Relaxed structures: Fd-3m ZnAl2O4(110) on F-43m InP(110)

1 cell of ZnAl2O4(110) on 2 of InP(110), with [1-10] along [001]; the film is strained by +3.3% and +3.3% in the plane and −1.7% along its normal. The learned potential PET-MAD placed the film on the substrate, for up to three pairs of terminations. DFT then relaxed up to 6 Å on each side of the interface, with the rest of the substrate held and the rest of the film rigid, and the same atoms of each slab alone.

The interface (28 Al, 22 In, 56 O, 22 P and 14 Zn atoms), relaxed in r2SCAN+rVV10:
142
Lattice="0 5.886 0 -8.3241 0 0 0 0 56" pbc="T T F"
P -6.245 4.235 6.868
P -2.083 4.235 6.868
In -4.165 5.468 7.529
In -0.003 5.468 7.529
In -6.24 2.93 9.088
In -2.079 2.93 9.088
P -8.322 1.466 9.188
P -4.16 1.466 9.188
P -6.242 4.383 11.222
P -2.08 4.383 11.222
In -8.322 5.865 11.282
In -4.16 5.865 11.282
P -4.162 1.472 13.328
P 0 1.472 13.328
In -6.243 2.943 13.328
In -2.081 2.943 13.328
In -4.162 0 15.409
In 0 0 15.409
P -6.243 4.415 15.409
P -2.081 4.415 15.409
P -4.162 1.472 17.49
P 0 1.472 17.49
In -6.243 2.943 17.49
In -2.081 2.943 17.49
In -4.162 0 19.572
In 0 0 19.572
P -6.243 4.415 19.572
P -2.081 4.415 19.572
P -4.162 1.472 21.652
P 0 1.472 21.652
In -6.243 2.943 21.652
In -2.081 2.943 21.652
P -2.08 4.413 23.728
In -8.316 5.877 23.718
In -4.177 5.867 23.705
P -6.25 4.381 23.783
P -8.322 1.488 25.791
P -4.154 1.47 25.76
In -2.093 2.976 25.848
In -6.221 2.939 25.924
In -0.216 5.649 27.608
In -4.102 5.685 27.652
P -2.137 4.153 28.082
P -6.261 4.335 28.122
O -4.709 1.041 29.296
O -8.306 0.92 29.549
Al -6.417 0.909 29.654
Zn -5.59 3.908 30.621
Zn -3.306 1.03 30.698
O -6.681 2.279 30.845
Al -0.302 2.333 30.939
O -2.072 2.519 30.88
O -2.084 5.385 30.909
O -6.657 5.556 30.95
Al -0.303 5.534 31
O -0.268 3.929 31.882
Al -2.403 3.941 31.997
O -0.075 1.011 32.192
O -4.319 3.939 32.191
Al -6.453 1.004 32.28
O -4.546 1.009 32.313
Zn -1.444 1.008 33.637
O -6.339 2.325 33.595
Al -4.394 2.481 33.553
O -2.491 2.672 33.559
Zn -7.481 3.951 33.569
O -2.491 5.226 33.562
Al -4.394 5.419 33.553
O -6.339 5.578 33.613
O -4.537 1.007 34.811
O -4.289 3.954 34.811
Al -6.493 1.008 34.96
Al -2.332 3.952 34.96
O -0.128 1.01 35.109
O -0.375 3.949 35.108
Zn -3.33 1.014 36.361
O -6.637 2.305 36.361
Al -0.251 2.48 36.361
O -2.189 2.655 36.36
Zn -5.496 3.947 36.361
O -2.2 5.26 36.361
Al -0.251 5.422 36.361
O -6.626 5.586 36.361
O -0.127 1.011 37.612
O -0.375 3.95 37.613
Al -6.494 1.009 37.762
Al -2.331 3.951 37.762
O -4.537 1.006 37.91
O -4.29 3.953 37.911
Zn -1.334 1.004 39.163
O -6.362 2.317 39.163
Al -4.413 2.479 39.163
O -2.464 2.643 39.163
Zn -7.492 3.957 39.163
O -2.475 5.248 39.163
Al -4.413 5.423 39.163
O -6.351 5.598 39.162
O -4.537 1.007 40.415
O -4.289 3.954 40.414
Al -6.493 1.008 40.564
Al -2.332 3.952 40.564
O -0.128 1.01 40.713
O -0.375 3.949 40.712
Zn -3.33 1.014 41.964
O -6.637 2.305 41.964
Al -0.251 2.48 41.965
O -2.189 2.655 41.964
Zn -5.496 3.947 41.965
O -2.2 5.26 41.965
Al -0.251 5.422 41.964
O -6.626 5.586 41.965
O -0.127 1.011 43.216
O -0.375 3.95 43.217
Al -6.494 1.009 43.366
Al -2.331 3.951 43.366
O -4.537 1.006 43.514
O -4.29 3.953 43.515
Zn -1.439 1.008 44.702
O -6.353 2.338 44.733
O -6.353 5.566 44.734
Al -4.372 2.464 44.77
O -2.477 2.667 44.761
Zn -7.532 3.953 44.775
O -2.474 5.234 44.764
Al -4.371 5.439 44.77
Al -6.468 1.008 46.049
O -4.575 1.008 46.023
O -0.081 1.008 46.141
O -4.276 3.953 46.06
Al -2.387 3.953 46.374
O -0.321 3.954 46.489
Zn -5.691 3.951 47.283
Al -0.364 2.318 47.412
Al -0.364 5.587 47.414
O -6.708 2.361 47.47
O -2.135 2.517 47.497
O -2.135 5.388 47.498
O -6.705 5.543 47.473
Zn -3.402 1.01 47.903
Al -6.488 1.01 48.686
O 0 1.008 48.74
O -4.867 1.016 49.144

The strained slab of Fd-3m ZnAl2O4(110) alone (28 Al, 56 O and 14 Zn atoms), relaxed in r2SCAN+rVV10:
98
Lattice="0 5.886 0 -8.3241 0 0 0 0 33.6" pbc="T T F"
O -4.87 1.014 6.829
O -0.005 1.013 7.221
Al -6.494 1.012 7.277
Zn -3.411 1.012 8.072
Al -0.372 2.319 8.548
O -6.709 2.36 8.498
O -2.141 2.521 8.47
O -2.141 5.388 8.469
O -6.709 5.549 8.497
Al -0.372 5.591 8.547
Zn -5.701 3.955 8.681
O -0.325 3.955 9.476
Al -2.39 3.955 9.595
O -0.087 1.012 9.819
Al -6.47 1.012 9.906
O -4.571 1.011 9.938
O -4.285 3.954 9.905
O -6.352 2.337 11.228
Al -4.375 2.467 11.195
O -2.481 2.672 11.199
Zn -7.535 3.954 11.189
O -2.479 5.235 11.197
Al -4.375 5.44 11.195
O -6.353 5.572 11.227
Zn -1.442 1.011 11.263
O -4.541 1.009 12.448
O -4.292 3.956 12.448
Al -6.497 1.01 12.597
Al -2.336 3.954 12.598
O -0.131 1.012 12.746
O -0.378 3.951 12.746
Zn -3.333 1.016 13.998
O -6.641 2.308 13.998
Al -0.255 2.482 13.998
O -2.193 2.657 13.998
Zn -5.5 3.949 13.998
O -2.203 5.262 13.998
Al -0.255 5.424 13.998
O -6.63 5.588 13.998
O -0.13 1.013 15.25
O -0.379 3.952 15.25
Al -6.498 1.011 15.4
Al -2.335 3.954 15.399
O -4.54 1.008 15.548
O -4.293 3.955 15.548
Zn -1.338 1.006 16.8
O -6.365 2.319 16.8
Al -4.417 2.481 16.8
O -2.468 2.645 16.8
Zn -7.495 3.959 16.8
O -2.479 5.25 16.8
Al -4.417 5.425 16.8
O -6.355 5.6 16.799
O -4.541 1.009 18.052
O -4.292 3.956 18.052
Al -6.497 1.01 18.201
Al -2.336 3.954 18.201
O -0.378 3.951 18.349
O -0.131 1.012 18.35
Zn -3.333 1.016 19.602
O -6.641 2.308 19.602
Al -0.255 2.482 19.602
O -2.193 2.657 19.601
Zn -5.5 3.949 19.602
O -2.203 5.262 19.602
Al -0.255 5.424 19.602
O -6.63 5.588 19.602
O -0.13 1.013 20.854
O -0.379 3.952 20.854
Al -6.498 1.011 21.003
Al -2.335 3.954 21.003
O -4.54 1.008 21.151
O -4.293 3.955 21.152
Zn -1.443 1.01 22.34
O -6.356 2.34 22.37
Al -4.375 2.466 22.408
O -2.481 2.669 22.399
Zn -7.535 3.955 22.413
O -2.478 5.237 22.401
Al -4.374 5.441 22.407
O -6.356 5.568 22.371
Al -6.471 1.011 23.686
O -4.579 1.01 23.66
O -4.279 3.955 23.697
O -0.084 1.011 23.778
Al -2.39 3.955 24.011
O -0.325 3.956 24.126
Zn -5.694 3.953 24.921
Al -0.367 2.321 25.049
O -6.711 2.363 25.107
O -2.139 2.519 25.134
O -2.139 5.39 25.136
O -6.708 5.545 25.11
Al -0.368 5.589 25.051
Zn -3.405 1.012 25.54
Al -6.492 1.012 26.323
O -0.004 1.01 26.378
O -4.871 1.018 26.781
